Relaxed structures from a DFT study of an adatom of Ru on free-standing monolayer 2H-MoS2

They can include metastable forms and reference structures, such as a clean host or a free molecule. Learned potentials proposed many of the starting structures, and made any amorphous part.

A slab (Mo36RuS72, net moment 2 μB), relaxed in rev-vdW-DF2:
109
Lattice="19.0201 0 0 -9.5101 16.4719 0 0 0 19" pbc="T T F"
S 3.168 1.829 7.337
S 6.335 1.831 7.32
S 9.51 1.83 7.312
S 12.685 1.831 7.32
S 15.853 1.829 7.338
S -1.582 4.564 7.333
S 1.582 4.564 7.333
S 4.753 4.571 7.32
S 7.924 4.575 7.311
S 11.096 4.575 7.311
S 14.267 4.571 7.32
S -3.169 7.319 7.313
S 0 7.313 7.32
S 3.169 7.319 7.313
S 6.34 7.321 7.312
S 9.51 7.322 7.311
S 12.68 7.321 7.312
S -4.756 10.068 7.313
S -1.585 10.066 7.313
S 1.585 10.066 7.313
S 4.756 10.068 7.313
S 7.928 10.07 7.32
S 11.092 10.07 7.32
S -6.348 12.82 7.333
S -3.177 12.815 7.32
S 0 12.812 7.313
S 3.177 12.815 7.32
S 6.348 12.82 7.334
S 9.51 12.814 7.338
S -4.767 15.56 7.333
S -1.587 15.556 7.313
S 1.587 15.556 7.313
S 4.766 15.559 7.334
S 0 1.796 7.391
S -7.955 15.574 7.391
S 7.954 15.574 7.391
Mo 3.18 0.021 8.919
Mo 6.346 0.001 8.887
Mo 9.51 0 8.879
Mo 12.674 0.001 8.888
Mo 15.84 0.021 8.919
Mo 1.608 2.743 8.918
Mo 4.759 2.748 8.899
Mo 7.927 2.746 8.881
Mo 11.093 2.746 8.881
Mo 14.261 2.748 8.899
Mo 17.412 2.743 8.919
Mo -3.174 5.495 8.887
Mo 0 5.49 8.898
Mo 3.174 5.496 8.887
Mo 6.342 5.492 8.881
Mo 9.51 5.491 8.878
Mo 12.678 5.492 8.881
Mo -4.755 8.236 8.879
Mo -1.585 8.237 8.882
Mo 1.585 8.237 8.882
Mo 4.755 8.236 8.879
Mo 7.925 8.234 8.881
Mo 11.095 8.234 8.881
Mo -6.338 10.976 8.887
Mo -3.17 10.981 8.882
Mo 0 10.981 8.88
Mo 3.169 10.981 8.882
Mo 6.338 10.976 8.887
Mo 9.51 10.976 8.899
Mo -4.756 13.727 8.898
Mo -1.584 13.726 8.882
Mo 1.584 13.726 8.882
Mo 4.755 13.727 8.899
Mo 7.938 13.708 8.919
Mo 11.082 13.708 8.919
Mo 0 0 8.968
S 9.51 1.83 10.448
S 7.928 4.577 10.447
S 11.092 4.577 10.448
S 6.34 7.321 10.448
S 9.51 7.318 10.448
S 12.68 7.321 10.448
S -1.584 10.067 10.449
S 1.584 10.067 10.449
S 0 12.81 10.449
S 3.188 1.84 10.489
S 6.351 1.832 10.456
S 12.669 1.832 10.456
S 15.833 1.84 10.49
S -1.598 4.595 10.467
S 1.598 4.595 10.466
S 4.762 4.585 10.456
S 14.258 4.585 10.456
S -3.172 7.327 10.451
S 0 7.328 10.455
S 3.172 7.327 10.451
S -4.751 10.061 10.451
S 4.751 10.061 10.451
S 7.921 10.055 10.457
S 11.1 10.055 10.456
S -6.329 12.791 10.466
S -3.164 12.808 10.454
S 3.163 12.808 10.455
S 6.329 12.791 10.467
S 9.51 12.791 10.489
S -4.732 15.558 10.466
S -1.579 15.555 10.451
S 1.578 15.555 10.451
S 4.731 15.558 10.467
S 0 1.949 10.584
S -7.823 15.498 10.585
S 7.822 15.498 10.585
Ru 0 -0.001 11.689

A slab (Mo36RuS72, charge -1, net moment 1 μB), relaxed in rev-vdW-DF2:
109
Lattice="19.0201 0 0 -9.5101 16.4719 0 0 0 19" pbc="T T F"
S 6.342 1.831 7.344
S 9.516 1.83 7.341
S 12.692 1.828 7.35
S 4.757 4.576 7.344
S 7.93 4.578 7.341
S 11.102 4.575 7.345
S -3.169 7.318 7.345
S -0.002 7.314 7.346
S 3.167 7.321 7.339
S 6.343 7.326 7.34
S 9.514 7.327 7.345
S 12.682 7.322 7.347
S -4.757 10.069 7.346
S -1.589 10.064 7.342
S 1.579 10.063 7.338
S 4.751 10.067 7.339
S 7.929 10.077 7.35
S -3.177 12.813 7.346
S -0.006 12.808 7.339
S 3.165 12.808 7.34
S 6.333 12.815 7.35
S 4.754 15.549 7.35
S -1.586 15.554 7.339
S 1.584 15.553 7.339
S 0.008 1.798 7.407
S 3.179 1.835 7.352
S 15.861 1.824 7.368
S -1.579 4.563 7.358
S 1.583 4.57 7.35
S 14.273 4.567 7.353
S 11.092 10.077 7.353
S -6.348 12.823 7.359
S 9.511 12.824 7.368
S -7.949 15.58 7.408
S -4.761 15.558 7.351
S 7.939 15.565 7.396
Mo 3.187 0.029 8.928
Mo 6.347 -0.001 8.91
Mo 1.619 2.747 8.928
Mo 7.931 2.747 8.907
Mo 11.099 2.744 8.911
Mo 14.269 2.74 8.927
Mo 17.43 2.742 8.942
Mo 4.765 2.751 8.918
Mo -3.167 5.494 8.917
Mo 0.002 5.491 8.922
Mo 3.173 5.497 8.91
Mo 6.344 5.495 8.907
Mo 9.514 5.493 8.909
Mo 12.684 5.491 8.914
Mo -4.753 8.237 8.913
Mo -1.585 8.237 8.912
Mo 1.583 8.236 8.908
Mo 4.752 8.237 8.906
Mo 7.926 8.24 8.911
Mo 11.097 8.239 8.914
Mo -6.336 10.982 8.917
Mo -3.17 10.981 8.912
Mo -0.004 10.979 8.908
Mo 3.162 10.977 8.907
Mo 6.33 10.978 8.912
Mo 9.508 10.987 8.927
Mo -4.754 13.728 8.922
Mo -1.586 13.725 8.908
Mo 1.578 13.721 8.907
Mo 4.741 13.718 8.918
Mo 7.907 13.714 8.938
Mo 11.089 13.723 8.942
Mo 0 16.469 8.906
Mo 3.163 16.465 8.912
Mo 6.321 16.462 8.938
Mo 9.491 16.462 8.963
S 3.19 1.842 10.504
S 6.352 1.832 10.478
S 9.513 1.828 10.475
S 12.677 1.824 10.483
S 15.849 1.821 10.507
S -1.588 4.587 10.492
S 1.598 4.588 10.487
S 4.762 4.585 10.478
S 7.929 4.578 10.474
S 11.097 4.575 10.478
S 14.267 4.577 10.486
S -3.169 7.325 10.482
S 0.001 7.325 10.481
S 3.17 7.325 10.476
S 6.339 7.324 10.474
S 9.51 7.323 10.478
S 12.682 7.322 10.48
S -4.751 10.065 10.482
S -1.585 10.066 10.479
S 1.58 10.064 10.476
S 4.745 10.062 10.476
S 7.918 10.067 10.483
S 11.097 10.067 10.486
S -6.332 12.803 10.493
S -3.166 12.81 10.481
S -0.004 12.808 10.476
S 3.155 12.803 10.479
S 6.316 12.794 10.492
S 9.501 12.815 10.507
S 4.728 15.545 10.492
S -4.738 15.563 10.487
S -1.581 15.555 10.476
S 1.577 15.55 10.476
S 0.022 1.933 10.62
S -7.825 15.525 10.621
S 7.809 15.489 10.617
Ru 9.478 16.455 11.662

A slab (Mo36RuS72, charge -2), relaxed in rev-vdW-DF2:
109
Lattice="19.0201 0 0 -9.5101 16.4719 0 0 0 19" pbc="T T F"
S 0 1.813 7.406
S 3.162 1.826 7.377
S 6.331 1.827 7.365
S 9.51 1.828 7.36
S 12.69 1.827 7.364
S 15.858 1.826 7.377
S -1.578 4.577 7.361
S 1.578 4.578 7.361
S 4.747 4.569 7.365
S 7.922 4.574 7.362
S 11.098 4.574 7.361
S 14.273 4.569 7.364
S -3.167 7.323 7.356
S 0 7.324 7.355
S 3.167 7.323 7.356
S 6.338 7.322 7.359
S 9.51 7.324 7.361
S 12.682 7.322 7.36
S -4.751 10.068 7.355
S -1.583 10.067 7.353
S 1.583 10.067 7.352
S 4.751 10.068 7.355
S 7.927 10.076 7.364
S 11.093 10.076 7.364
S -6.334 12.816 7.36
S -3.167 12.81 7.355
S 0 12.809 7.353
S 3.167 12.81 7.355
S 6.334 12.816 7.36
S 9.51 12.821 7.376
S -4.756 15.55 7.36
S -7.94 15.565 7.405
S -1.585 15.553 7.356
S 1.585 15.553 7.356
S 4.757 15.55 7.36
S 7.941 15.566 7.405
Mo 0.001 0 8.946
Mo 4.751 2.743 8.937
Mo 7.923 2.742 8.927
Mo 11.097 2.742 8.927
Mo 14.269 2.743 8.937
Mo -1.587 2.763 8.945
Mo 1.586 2.763 8.945
Mo -3.165 5.499 8.927
Mo 0 5.503 8.931
Mo 3.165 5.499 8.927
Mo 6.336 5.491 8.927
Mo 9.51 5.491 8.926
Mo 12.684 5.491 8.927
Mo -4.751 8.238 8.923
Mo -1.583 8.242 8.922
Mo 1.583 8.242 8.922
Mo 4.75 8.238 8.923
Mo 7.922 8.239 8.927
Mo 11.097 8.239 8.927
Mo -6.33 10.982 8.926
Mo -3.164 10.98 8.922
Mo 0 10.981 8.922
Mo 3.163 10.98 8.922
Mo 6.33 10.982 8.926
Mo 9.51 10.986 8.936
Mo -7.91 13.716 8.944
Mo -4.744 13.72 8.931
Mo -1.581 13.722 8.922
Mo 1.581 13.722 8.922
Mo 4.744 13.72 8.931
Mo 7.911 13.717 8.944
Mo -6.324 16.464 8.944
Mo -3.165 16.463 8.927
Mo 0 16.467 8.924
Mo 3.165 16.463 8.926
Mo 6.325 16.465 8.944
S 3.163 1.826 10.511
S 6.339 1.824 10.496
S 9.51 1.826 10.492
S 12.681 1.824 10.495
S 15.857 1.826 10.511
S -1.585 4.594 10.505
S 1.585 4.594 10.505
S 4.749 4.577 10.496
S 7.923 4.575 10.492
S 11.097 4.574 10.492
S 14.271 4.577 10.495
S -3.166 7.328 10.492
S 0 7.331 10.494
S 3.166 7.328 10.492
S 6.336 7.323 10.491
S 9.51 7.324 10.491
S 12.684 7.323 10.491
S -4.747 10.066 10.492
S -1.582 10.068 10.492
S 1.582 10.068 10.492
S 4.747 10.066 10.492
S 7.921 10.071 10.495
S 11.099 10.071 10.495
S -6.324 12.802 10.504
S -3.161 12.806 10.494
S 0 12.808 10.492
S 3.161 12.806 10.494
S 6.324 12.802 10.504
S 9.51 12.82 10.51
S -4.738 15.547 10.505
S 4.739 15.548 10.504
S -1.581 15.55 10.492
S 1.581 15.55 10.492
S 0 1.932 10.636
S -7.835 15.504 10.635
S 7.836 15.505 10.636
Ru -9.51 16.469 11.648
